Relaxed structures from a DFT study of these cases:
- an O vacancy near the interface of amorphous HfO2 on amorphous InGa3Zn2O8
- an O vacancy with added 2 H near the interface of amorphous HfO2 on amorphous InGa3Zn2O8

They can include metastable forms and reference structures, such as a clean host or a free molecule. Learned potentials proposed many of the starting structures, and made any amorphous part.

A periodic cell (Ga30H2Hf40In10O159Zn20, charge +2), relaxed in r2SCAN:
261
Lattice="11 0 0 0 11 0 0 0 25.96" pbc="T T T"
Ga 0.932 4.914 0.073
O 6.201 8.455 0.17
O 0.768 1.436 0.465
Ga 1.747 9.354 0.555
O 4.281 10.953 0.627
O 4.504 5.745 0.759
O 0.346 8.167 0.883
O 3.363 8.438 0.917
Zn 4.814 1.818 0.99
O 10.148 5.881 0.972
O 7.623 10.453 1.156
In 10.07 2.603 1.278
Zn 7.606 1.405 1.365
O 1.77 5.548 1.607
O 7.191 5.729 1.655
Zn 6.918 7.692 1.844
In 9.793 9.841 1.814
H 6.876 10.34 1.78
O 1.072 10.384 1.952
O 6.272 2.595 2.103
Zn 5.676 4.537 2.075
Ga 4.433 9.72 2.082
Ga 1.523 1.254 2.212
O 3.254 1.998 2.231
Ga 0.462 6.769 2.241
O 8.783 8.006 2.304
O 9.465 0.899 2.405
O 0.73 3.072 2.546
Ga 8.872 5.515 2.542
In 3.413 6.731 2.486
O 8.878 3.655 2.616
Zn 2.683 3.786 2.822
O 5.184 8.02 2.865
O 5.759 10.919 2.943
O 1.664 7.829 3.143
O 4.247 4.899 3.391
O 3.316 10.121 3.49
O 10.541 5.818 3.557
Zn 7.559 2.762 3.722
Zn 4.09 0.922 3.772
Ga 1.47 9.627 3.751
Ga 0.229 4.154 4.027
O 10.303 9.643 3.959
O 1.19 0.74 4.09
O 8.091 6.074 4.212
In 10.104 0.801 4.515
In 9 7.973 4.466
Ga 6.725 10.634 4.458
O 1.945 4.394 4.632
Ga 5.393 7.875 4.739
O 7.05 8.872 4.732
O 8.01 0.981 4.882
O 3.47 6.946 4.867
O 10.252 2.987 5.054
O 6.536 3.573 5.063
Ga 3.549 5.112 5.224
O 3.659 1.974 5.256
Ga 7.192 5.187 5.526
O 1.597 9.306 5.604
O 5.843 6.401 5.717
O 5.851 0.259 5.948
In 1.906 1.21 6.056
Zn 5.036 2.878 6.199
Ga 2.75 8.038 6.162
O 9.721 7.877 6.411
O 4.569 8.686 6.369
O 10.809 0.314 6.539
Zn 10.988 9.295 6.693
Ga 7.457 1.092 6.767
Ga 10.435 3.382 6.845
O 4.095 4.521 6.878
Ga 4.756 10.376 7.121
O 7.948 5.171 7.227
O 1.049 2.628 7.331
O 10.543 5.14 7.291
Zn 5.666 7.206 7.429
O 3.04 10.995 7.402
O 6.316 2.314 7.559
O 9.073 2.287 7.559
Ga 9.119 6.606 7.606
O 2.036 7.418 7.725
O 8.33 10.721 7.734
Ga 9.932 0.601 8.209
O 7.415 7.629 8.216
Zn 0.928 5.868 8.301
O 0.385 9.826 8.649
O 5.813 10.418 8.596
In 7.685 3.604 8.664
Ga 4.207 4.655 8.818
Ga 7.453 9.405 8.842
O 4.553 6.642 8.899
Ga 2.2 10.322 8.913
Zn 1.776 2.651 9.034
O 3.78 2.847 9.148
Zn 5.473 1.519 9.179
O 10.204 6.905 9.194
Ga 2.86 7.379 9.463
O 6.021 4.612 9.605
O 2.376 5.452 9.611
O 3.48 9.167 9.564
O 1.954 0.764 9.977
O 9.911 1.003 10.032
Ga 10.716 8.695 10.012
O 7.179 2.045 10.07
O 8.941 9.337 10.115
In 6.332 6.634 10.204
O 8.866 4.165 10.422
O 6.422 8.823 10.472
O 1.341 7.845 10.593
Ga 9.561 5.874 10.667
Ga 4.866 9.872 10.69
O 4.855 0.691 10.787
O 1.131 3.135 10.765
Ga 8.303 0.925 11
Zn 0.489 0.457 11.146
In 3.33 1.983 11.206
O 8.161 6.866 11.185
Ga 1.848 4.791 11.43
Zn 7.21 3.474 11.532
O 3.558 4.016 11.678
O 10.973 5.324 11.685
Ga 7.95 8.807 11.681
O 0.082 9.607 11.845
O 5.073 6.682 11.87
In 10.257 3.146 12.002
O 7.685 10.678 12.198
O 4.499 9.351 12.395
O 8.341 2.103 12.486
Ga 4.741 5.056 12.525
Ga 1.138 8.045 12.488
O 10.973 1.299 12.824
O 2.11 6.329 12.818
O 2.813 0.938 12.928
O 6.259 4.141 12.985
Zn 5.688 8.051 13.192
O 1.298 3.742 13.316
O 10.588 7.415 13.402
O 7.586 8.251 13.377
Zn 10.361 10.402 13.452
Zn 3.441 10.215 13.629
O 9.713 4.188 13.814
Hf 0.241 5.526 13.863
Hf 7.407 0.809 14.062
Hf 1.561 1.96 14.076
O 2.099 8.615 14.067
O 4.294 5.231 14.371
Zn 8.923 7.465 14.514
O 5.724 2.029 14.69
Hf 3.175 6.913 14.699
O 8.908 10.674 14.714
Hf 5.739 4.016 15.038
O 4.915 7.93 14.973
O 0.514 10.773 15.043
O 8.462 2.139 15.32
O 6.109 10.612 15.252
O 1.66 5.659 15.359
O 3.04 2.452 15.478
O 3.285 10.569 15.529
O 7.326 5.06 15.62
O 10.072 5.952 15.614
O 0.412 2.184 15.748
Hf 9.131 4.085 15.801
Hf 9.937 0.845 16.074
Hf 4.59 0.98 16.074
O 7.953 7.875 16.144
Hf 1.56 9.453 16.135
Hf 6.167 8.852 16.395
O 2.696 7.655 16.605
O 10.993 8.104 16.707
O 5.402 3.972 17.045
O 10.96 4.117 17.046
Hf 1.831 2.99 17.125
Hf 0.687 6.204 17.061
O 10.109 10.38 17.475
O 5.926 1.213 17.583
O 5.492 7.179 17.561
O 8.454 4.273 17.742
Hf 9.133 8.49 17.715
Hf 6.85 5.607 17.802
O 9.525 1.839 17.853
O 3.479 1.859 17.866
O 4.937 9.706 17.91
O 7.491 9.702 17.868
O 2.139 10.069 17.902
O 2.179 4.814 18.013
Hf 3.695 8.065 18.417
O 1.039 1.795 18.566
O 8.246 6.846 18.686
Hf 5.247 2.832 18.774
Hf 10.078 3.65 18.881
O 10.773 5.765 18.915
O 1.669 7.511 19.004
Hf 6.383 10.924 19.15
Hf 10.057 0.419 19.213
Hf 2.652 0.492 19.278
O 6.141 4.704 19.465
O 10.138 8.444 19.537
O 3.842 6.408 19.638
O 6.892 2.079 19.764
Hf 1.784 5.611 19.91
O 4.597 0.935 19.984
O 3.26 9.4 20.104
O 8.339 10.805 20.081
O 0.752 10.794 20.171
O 0.739 3.891 20.349
O 8.912 4.555 20.302
O 9.841 2.084 20.42
O 4.13 3.449 20.397
Hf 9.472 6.539 20.428
Hf 0.981 8.781 20.487
O 6.111 9.736 20.858
O 2.336 1.551 21.143
Hf 7.577 3.32 21.161
Hf 4.714 5.316 21.16
O 0.394 6.821 21.288
O 8.047 7.699 21.324
Hf 0.534 2.258 21.493
Hf 8.054 9.65 21.737
O 2.65 5.64 21.758
Hf 4.155 1.994 21.944
Hf 4.386 9.061 21.855
O 10.218 9.492 21.923
O 6.612 4.919 21.996
O 5.249 7.174 21.984
O 2.258 8.497 22.184
O 6.186 2.187 22.451
O 9.103 5.765 22.573
O 4.305 10.971 22.561
O 8.672 2.783 22.828
O 4.214 3.958 22.88
Hf 7.175 6.693 22.918
O 0.497 3.45 23.105
Hf 1.607 6.82 23.064
O 0.372 0.938 23.256
O 6.939 8.769 23.352
O 8.591 10.745 23.483
Hf 10.593 10.158 23.714
Hf 9.688 4.295 23.762
O 3.151 1.702 23.995
O 0.279 8.245 24.021
O 4.25 8.927 24.056
Hf 7.027 2.257 24.228
O 3.047 6.374 24.448
O 0.24 5.83 24.504
O 5.747 5.997 24.467
Hf 3.85 10.848 24.57
Hf 1.29 2.169 24.655
Hf 4.147 4.49 24.749
O 6.237 0.41 24.77
O 8.27 6.935 24.786
O 8.005 3.992 24.893
Hf 7.405 9.793 25.016
O 1.887 10.326 24.967
O 5.433 3.007 25.364
O 2.345 3.832 25.415
Hf 10.094 7.372 25.403
Hf 4.571 7.451 25.389
O 10.691 3.542 25.516
O 9.475 9.486 25.533
Zn 7.228 5.506 25.733
H 8.44 1.764 25.925

A periodic cell (Ga30H2Hf40In10O159Zn20, charge +3, net moment 1 μB), relaxed in r2SCAN:
261
Lattice="11 0 0 0 11 0 0 0 25.96" pbc="T T T"
H 8.06 3.527 0.247
O 1.093 1.48 0.495
O 5.774 8.749 0.517
Ga 1.721 9.372 0.516
O 4.391 5.672 0.6
O 0.164 8.289 0.665
O 3.975 10.873 0.653
O 9.788 5.952 0.767
Zn 4.803 1.696 0.894
O 3.165 8.283 0.937
Zn 8.021 0.991 1.158
O 8.017 10.044 1.174
In 10.349 2.713 1.434
O 1.589 5.852 1.488
O 7.149 5.953 1.648
Zn 7.362 8.008 1.569
Ga 4.545 9.507 1.929
Ga 0.059 6.847 2.048
In 9.967 9.803 1.955
O 1.1 10.365 1.958
O 6.477 1.788 2.068
Ga 1.722 1.206 2.226
O 8.655 3.614 2.287
Zn 5.445 5.53 2.269
O 9.651 0.946 2.373
O 3.483 1.822 2.386
H 6.162 0.897 2.489
Ga 8.771 5.466 2.527
O 9.168 7.829 2.49
O 0.977 3.007 2.68
In 2.962 6.856 2.756
O 4.992 7.696 2.899
O 5.712 10.681 3.034
O 1.172 7.855 3.216
O 10.516 5.578 3.358
O 3.329 9.798 3.442
Zn 7.478 2.72 3.542
O 4.12 4.979 3.497
Zn 3.106 3.287 3.571
Ga 1.444 9.625 3.809
Zn 4.071 0.526 3.905
Ga 0.427 4.166 4.047
O 1.282 0.664 4.111
O 10.231 9.743 4.115
O 8.111 5.992 4.265
In 10.145 0.866 4.522
Ga 6.822 10.513 4.469
In 9.046 7.905 4.56
Ga 5.346 7.839 4.698
O 7.047 8.732 4.713
O 8.024 0.93 4.846
O 2.019 4.342 4.917
O 10.309 3.013 5.006
O 6.504 3.501 4.952
O 3.229 6.993 4.951
O 3.653 1.922 5.161
Ga 3.619 5.25 5.39
Ga 7.122 5.114 5.496
O 5.67 6.283 5.656
O 1.611 9.408 5.687
O 5.865 0.189 5.91
In 1.908 1.144 6.107
Zn 5.032 2.826 6.164
Ga 2.717 8.122 6.279
O 4.587 8.639 6.382
O 9.769 7.844 6.468
O 10.819 0.358 6.567
Ga 7.469 1.079 6.715
Zn 10.942 9.347 6.698
Ga 10.469 3.374 6.81
O 4.158 4.451 6.95
Ga 4.807 10.329 7.136
O 7.867 5.177 7.205
O 1.075 2.623 7.333
O 10.505 5.109 7.35
Zn 5.692 7.137 7.398
O 3.109 10.997 7.435
O 6.32 2.288 7.516
O 9.073 2.3 7.512
Ga 9.108 6.565 7.625
O 8.346 10.714 7.702
O 2.033 7.41 7.798
Ga 9.915 0.638 8.209
O 7.416 7.62 8.19
Zn 0.912 5.865 8.338
In 7.697 3.593 8.634
O 5.849 10.417 8.607
O 0.416 9.826 8.654
Ga 7.481 9.397 8.83
Ga 4.232 4.625 8.873
O 4.579 6.607 8.896
Ga 2.227 10.306 8.933
Zn 1.783 2.644 9.044
Zn 5.481 1.508 9.165
O 3.796 2.821 9.182
O 10.21 6.904 9.205
Ga 2.886 7.356 9.508
O 2.388 5.441 9.64
O 3.517 9.146 9.556
O 6.052 4.584 9.668
O 1.978 0.754 9.986
O 9.908 1.022 10.024
O 7.192 2.037 10.03
Ga 10.737 8.697 10.003
O 8.96 9.335 10.094
In 6.339 6.637 10.212
O 8.875 4.169 10.399
O 6.447 8.821 10.468
O 1.357 7.86 10.61
Ga 9.566 5.877 10.668
Ga 4.893 9.872 10.679
O 4.894 0.689 10.8
O 1.122 3.124 10.762
Ga 8.306 0.949 11
Zn 0.489 0.471 11.13
In 3.353 1.965 11.216
O 8.168 6.87 11.185
Ga 1.85 4.76 11.444
Zn 7.171 3.508 11.462
O 3.569 4.001 11.695
O 10.976 5.323 11.688
Ga 7.975 8.822 11.667
O 5.044 6.693 11.852
O 0.08 9.627 11.857
In 10.231 3.175 11.997
O 7.743 10.691 12.207
O 4.502 9.352 12.377
O 8.3 2.148 12.476
Ga 4.737 5.069 12.525
Ga 1.141 8.072 12.49
O 10.935 1.323 12.796
O 2.124 6.345 12.825
O 2.789 0.939 12.928
O 6.297 4.204 12.963
Zn 5.696 8.058 13.161
O 1.299 3.751 13.296
O 10.596 7.416 13.388
O 7.587 8.265 13.356
Zn 10.355 10.451 13.45
Zn 3.467 10.238 13.609
O 9.716 4.216 13.841
Hf 0.261 5.535 13.855
Hf 7.421 0.859 14.056
Hf 1.516 1.953 14.064
O 2.1 8.652 14.061
O 4.338 5.252 14.385
Zn 8.933 7.466 14.462
O 5.716 2.082 14.671
Hf 3.192 6.932 14.671
O 8.934 10.741 14.736
O 4.924 7.968 14.946
Hf 5.831 4.066 14.998
O 0.565 10.911 15.044
O 6.116 10.666 15.218
O 8.427 2.199 15.346
O 1.691 5.662 15.347
O 2.979 2.421 15.474
O 3.342 10.579 15.518
O 7.399 5.112 15.639
O 10.117 5.984 15.627
O 0.312 2.343 15.693
Hf 9.207 4.108 15.842
Hf 9.935 0.937 16.088
Hf 4.594 1.038 16.059
O 7.974 7.969 16.066
Hf 1.598 9.526 16.093
Hf 6.176 8.915 16.338
O 2.703 7.687 16.571
O 0.022 8.19 16.631
O 5.463 4.025 17.023
Hf 0.735 6.289 17.019
Hf 1.824 3.045 17.104
O 10.986 4.17 17.11
O 5.512 7.218 17.513
O 10.149 10.477 17.479
O 5.942 1.253 17.571
Hf 9.157 8.625 17.584
Hf 6.833 5.639 17.746
O 8.488 4.375 17.812
O 7.518 9.806 17.791
O 3.508 1.935 17.857
O 9.527 1.917 17.892
O 4.969 9.732 17.892
O 2.164 10.107 17.884
O 2.232 4.865 17.974
Hf 3.732 8.095 18.365
O 1.058 1.811 18.513
O 8.245 6.99 18.585
Hf 5.291 2.872 18.758
Hf 10.087 3.73 18.928
O 10.809 5.837 18.858
O 1.692 7.542 18.931
Hf 6.394 10.948 19.135
Hf 10.049 0.473 19.245
Hf 2.665 0.561 19.244
O 6.154 4.776 19.445
O 10.175 8.582 19.445
O 3.865 6.454 19.608
O 6.936 2.168 19.764
Hf 1.811 5.636 19.846
O 4.627 0.958 19.965
O 3.263 9.426 20.06
O 8.319 10.853 20.085
Hf 9.475 6.74 20.178
O 0.779 10.842 20.151
O 0.779 3.924 20.285
O 4.159 3.466 20.379
Hf 1.057 8.834 20.38
O 9.835 2.161 20.471
O 9.018 4.732 20.495
O 6.135 9.697 20.822
O 2.354 1.612 21.118
Hf 4.736 5.31 21.104
Hf 7.642 3.382 21.19
O 0.369 6.875 21.211
Hf 0.56 2.331 21.525
O 8.243 7.689 21.485
O 2.676 5.636 21.694
Hf 4.377 9.098 21.809
Hf 8.054 9.781 21.823
Hf 4.172 2.013 21.944
O 10.124 9.73 21.945
O 6.674 5 21.963
O 5.21 7.19 21.956
O 2.236 8.54 22.119
O 6.224 2.19 22.41
O 4.338 10.968 22.515
O 8.648 2.983 22.937
O 4.317 4.003 22.868
Hf 1.587 6.812 22.942
Hf 7.026 6.795 22.871
O 0.535 3.587 23.072
O 0.43 1.057 23.257
O 8.061 0.162 23.429
O 6.954 8.8 23.376
Hf 10.979 10.108 23.677
O 8.789 6.032 23.829
O 0.281 8.121 23.82
O 3.206 1.675 23.948
Hf 9.822 4.258 24.02
O 4.225 8.865 24.019
Hf 7.117 1.892 24.117
O 0.333 5.78 24.507
O 5.834 6.084 24.509
O 2.913 6.422 24.527
Hf 3.91 10.821 24.554
Hf 1.369 2.248 24.68
Hf 4.43 4.373 24.799
O 1.838 10.22 24.842
O 5.995 0.271 24.892
O 9.56 9.635 24.953
Hf 7.464 9.771 25.094
Hf 9.934 7.381 25.187
O 7.983 3.79 25.27
O 2.53 3.85 25.339
O 5.499 2.824 25.367
O 10.643 3.265 25.471
Hf 4.508 7.469 25.473
O 7.974 7.735 25.58
Ga 1.736 5.457 25.717
Zn 7.441 5.727 25.698

A periodic cell (Ga30H2Hf40In10O159Zn20, charge +3, net moment 1 μB), relaxed in r2SCAN:
261
Lattice="11 0 0 0 11 0 0 0 25.96" pbc="T T T"
O 5.972 8.627 0.324
O 0.946 1.339 0.47
Ga 1.708 9.319 0.456
O 4.09 10.828 0.633
Zn 7.345 3.146 0.718
O 4.439 5.661 0.705
O 0.246 8.116 0.689
O 7.563 0.025 0.886
O 9.709 6.062 0.893
O 3.215 8.316 0.95
In 10.24 2.516 1.235
H 8.33 0.438 1.424
O 1.659 5.655 1.408
Zn 4.904 1.332 1.527
O 7.075 5.651 1.544
H 6.844 10.86 1.596
In 9.956 9.717 1.775
Zn 6.797 7.669 1.899
O 1.123 10.252 1.948
Ga 0.255 6.673 2.036
Ga 4.415 9.533 2.037
O 6.031 2.754 2.061
Zn 5.405 4.65 2.125
O 9.547 0.766 2.256
Ga 1.561 1.121 2.267
O 8.647 3.502 2.281
O 8.55 8.259 2.326
O 3.295 1.687 2.545
Ga 8.747 5.383 2.493
In 3.148 6.627 2.597
O 0.775 2.887 2.66
O 5.826 10.745 2.697
O 5.057 7.81 2.861
O 1.365 7.692 3.138
O 10.449 5.581 3.344
O 4.083 4.871 3.515
Zn 7.395 2.625 3.601
Zn 2.928 3.24 3.623
O 3.333 9.806 3.552
Ga 1.397 9.474 3.784
Ga 0.282 4.085 4.006
O 10.285 9.582 3.969
O 1.185 0.568 4.122
O 7.996 6.052 4.11
Zn 3.87 0.538 4.183
In 10.061 0.747 4.422
In 8.85 8.004 4.439
Ga 6.628 10.578 4.357
Ga 5.223 7.843 4.741
O 7.912 0.905 4.837
O 6.882 8.833 4.794
O 1.856 4.429 4.859
O 3.31 6.985 4.895
O 10.194 2.951 5.005
O 6.474 3.519 4.984
O 3.417 2.089 5.268
Ga 3.503 5.207 5.375
Ga 7.099 5.152 5.445
O 5.381 0.238 5.54
O 5.698 6.321 5.671
O 1.522 9.278 5.654
In 1.738 1.132 6.136
Zn 4.971 2.838 6.161
Ga 2.667 8.044 6.262
O 9.617 7.842 6.368
O 4.496 8.61 6.434
O 10.71 0.288 6.495
Ga 7.614 1.159 6.739
Zn 10.858 9.273 6.651
Ga 10.381 3.381 6.797
O 4.088 4.484 6.947
Ga 4.708 10.36 7.014
O 7.861 5.155 7.15
O 10.467 5.117 7.323
O 0.905 2.548 7.415
Zn 5.636 7.147 7.409
O 2.999 10.978 7.398
O 6.281 2.205 7.453
O 9.023 2.279 7.531
Ga 9.065 6.568 7.582
O 8.347 10.703 7.697
O 1.969 7.376 7.793
Ga 9.96 0.556 8.234
O 7.367 7.595 8.225
Zn 0.859 5.834 8.353
O 5.838 10.442 8.409
In 7.63 3.608 8.617
O 0.34 9.861 8.635
Ga 7.423 9.405 8.787
Ga 4.185 4.634 8.874
O 4.528 6.609 8.918
Ga 2.181 10.309 8.925
Zn 5.472 1.425 9.107
Zn 1.754 2.655 9.057
O 3.765 2.817 9.165
O 10.165 6.916 9.181
Ga 2.831 7.35 9.497
O 3.462 9.143 9.561
O 6.017 4.595 9.652
O 2.337 5.434 9.653
O 1.954 0.75 9.996
O 9.889 1.035 10.035
O 7.142 2.044 10.018
Ga 10.682 8.703 9.995
O 8.914 9.357 10.086
In 6.325 6.657 10.188
O 8.835 4.19 10.388
O 6.392 8.877 10.436
O 1.302 7.871 10.603
O 4.861 0.643 10.749
Ga 9.532 5.897 10.662
Ga 4.803 9.833 10.723
O 1.1 3.124 10.788
Ga 8.273 0.963 10.982
Zn 0.466 0.5 11.148
In 3.362 1.968 11.189
O 8.14 6.904 11.195
Zn 7.151 3.523 11.448
Ga 1.832 4.761 11.458
O 3.569 4.011 11.684
O 10.942 5.336 11.697
Ga 7.927 8.857 11.655
O 5.065 6.696 11.859
O 0.065 9.646 11.868
In 10.204 3.192 11.994
O 7.703 10.722 12.209
O 4.431 9.311 12.412
O 8.292 2.165 12.463
Ga 4.737 5.072 12.523
Ga 1.122 8.09 12.491
O 10.942 1.355 12.827
O 2.113 6.375 12.827
O 2.814 0.978 12.934
O 6.3 4.211 12.972
Zn 5.684 8.05 13.175
O 1.327 3.794 13.304
O 10.586 7.433 13.415
O 7.564 8.313 13.362
Zn 10.37 10.469 13.461
Zn 3.429 10.26 13.624
O 9.735 4.219 13.865
Hf 0.263 5.554 13.87
Hf 7.435 0.875 14.057
Hf 1.535 1.998 14.059
O 2.078 8.658 14.091
O 4.351 5.269 14.388
Zn 8.928 7.52 14.449
O 5.739 2.103 14.692
Hf 3.196 6.948 14.677
O 8.943 10.747 14.738
Hf 5.853 4.089 15.003
O 4.938 7.97 14.973
O 0.579 10.916 15.056
O 6.125 10.675 15.208
O 8.456 2.206 15.35
O 1.72 5.666 15.356
O 3.005 2.432 15.488
O 3.341 10.585 15.529
O 0.342 2.36 15.704
O 7.434 5.112 15.66
O 10.163 5.974 15.662
Hf 9.247 4.107 15.867
Hf 9.963 0.944 16.081
Hf 4.614 1.032 16.059
O 8.013 7.952 16.094
Hf 1.604 9.534 16.114
Hf 6.208 8.924 16.331
O 2.719 7.688 16.597
O 0.048 8.181 16.675
O 5.495 4.084 17.049
Hf 0.781 6.284 17.036
Hf 1.867 3.049 17.121
O 0.042 4.175 17.144
O 5.981 1.281 17.548
O 5.56 7.247 17.544
O 10.205 10.481 17.473
Hf 9.197 8.631 17.61
O 8.545 4.406 17.84
Hf 6.883 5.662 17.758
O 7.569 9.838 17.767
O 3.551 1.936 17.868
O 9.579 1.935 17.886
O 5 9.77 17.854
O 2.212 10.101 17.904
O 2.279 4.87 18.013
Hf 3.767 8.132 18.379
O 1.107 1.805 18.53
O 8.277 7.021 18.643
Hf 5.34 2.892 18.742
O 10.872 5.848 18.899
Hf 10.147 3.735 18.952
O 1.741 7.569 18.997
Hf 6.468 10.983 19.105
Hf 10.133 0.496 19.233
Hf 2.729 0.549 19.254
O 6.245 4.785 19.493
O 10.195 8.606 19.498
O 3.926 6.478 19.641
O 7.008 2.205 19.706
Hf 1.873 5.661 19.886
O 4.702 0.97 19.962
O 3.334 9.45 20.075
O 8.391 10.875 20.082
Hf 9.541 6.736 20.201
O 0.837 10.859 20.18
O 0.841 3.939 20.344
O 4.23 3.479 20.378
O 9.939 2.158 20.458
O 9.083 4.742 20.502
Hf 1.101 8.859 20.452
O 6.207 9.65 20.705
O 2.431 1.604 21.136
Hf 7.639 3.462 21.148
Hf 4.8 5.332 21.124
O 0.406 6.896 21.267
Hf 0.643 2.323 21.537
O 2.725 5.677 21.748
O 8.39 7.64 21.653
Hf 8.126 9.717 21.748
Hf 4.484 9.082 21.804
Hf 4.279 1.985 21.909
O 6.729 5.055 22.021
O 5.288 7.176 22.003
O 10.201 9.715 21.997
O 2.315 8.531 22.13
O 6.345 2.112 22.312
O 4.386 10.937 22.487
O 8.733 2.952 22.831
O 4.378 3.959 22.845
Hf 1.621 6.863 22.988
Hf 7.064 6.857 22.997
O 0.659 3.489 23.167
O 6.787 8.986 23.194
O 0.427 1.042 23.318
O 8.448 10.982 23.512
Hf 10.727 10.224 23.819
O 0.238 8.239 23.908
O 3.335 1.643 23.953
Hf 7.346 1.761 23.971
O 4.195 8.82 24.042
Hf 9.902 4.011 24.136
O 8.659 5.572 24.102
O 0.276 5.804 24.404
O 5.785 6.107 24.528
Hf 3.99 10.791 24.531
O 2.894 6.291 24.568
O 6.058 0.27 24.667
Hf 1.524 2.141 24.722
Hf 4.563 4.361 24.737
O 1.814 10.277 24.848
O 8.006 7.687 24.905
O 6.127 3.16 25.083
Hf 7.394 9.674 25.064
Hf 9.99 7.284 25.194
O 8.783 2.632 25.401
O 2.775 3.693 25.383
Hf 4.431 7.415 25.485
O 9.518 9.669 25.478
O 0.189 3.647 25.683
Ga 1.594 5.097 25.658
Zn 7.449 5.846 25.67
